Relaxed point defects in La3TaO7 (Cmcm)

Each is one defect in a periodic cell, named by the atoms that it adds and removes. Nearby atoms may have rearranged, and its site needn't be the most stable one. Unless it was free, the lattice is the bulk crystal's, which may come from another functional.

One interstitial Li atom (La18LiO42Ta6, charge +1), loosely relaxed in r2SCAN:
67
Lattice="5.5993 -3.7894 7.778 -5.5993 -3.7894 7.778 0 -7.5788 -7.778" pbc="T T T"
La 0 -7.571 -3.877
Ta -0.003 -3.918 -3.832
O 0.001 -3.302 -1.963
La -2.526 -9.835 -1.944
La 2.517 -9.835 -1.944
O -1.477 -7.755 -1.916
O 1.477 -7.749 -1.913
O -4.224 -9.088 -0.268
O 4.206 -9.067 -0.27
O -1.391 -5.169 -0.256
O 1.405 -5.159 -0.255
Ta -0.002 -11.294 0.014
La -0.001 -7.539 0.012
Ta 0.003 -3.765 0.01
La 0.002 -0.016 0.008
O -1.398 -9.936 0.273
O 1.39 -9.933 0.273
O -0.002 -11.828 1.948
O 4.131 -11.17 1.946
O 0.004 -4.232 1.942
O -4.138 -11.16 1.95
La -3.074 -9.055 1.952
La 3.068 -9.068 1.955
O -1.44 -7.372 1.956
O 1.448 -7.37 1.955
La -2.514 -5.297 1.951
La 2.528 -5.296 1.951
O -4.209 -6.316 3.498
O 4.221 -6.295 3.506
O -1.398 -2.374 3.626
O 1.388 -2.363 3.629
O -1.385 -9.913 3.658
O 1.383 -9.912 3.659
Ta -0.001 -11.292 3.86
La -0.002 -7.576 3.88
Ta 0.001 -3.766 3.896
O -1.386 -12.736 4.148
O 1.381 -12.74 4.143
O -1.395 -5.165 4.15
O -4.214 -9.073 4.178
O 4.205 -9.069 4.178
O 1.403 -5.159 4.152
O 0.003 -10.888 5.849
O -1.478 -7.728 5.847
O 1.48 -7.732 5.85
La -3.095 -6.025 5.765
La 3.094 -6.023 5.771
O -4.143 -3.958 5.788
O 4.14 -3.953 5.797
O -0.002 -3.273 5.841
La -2.522 -9.82 5.893
La 2.524 -9.828 5.896
O -1.388 -5.162 7.507
O 1.383 -5.162 7.509
Ta 0.001 -11.496 7.723
La -0.003 -7.249 7.704
O 4.208 -6.151 8.006
O -4.216 -6.136 8.004
O -1.371 -10.086 8.163
O 1.402 -10.119 8.171
O -0.009 -11.927 9.728
Li 0.022 -9.713 9.715
O -1.436 -7.378 9.711
O 1.424 -7.399 9.711
La -2.576 -5.297 9.714
La 2.57 -5.311 9.71
La -0.005 -7.26 11.716
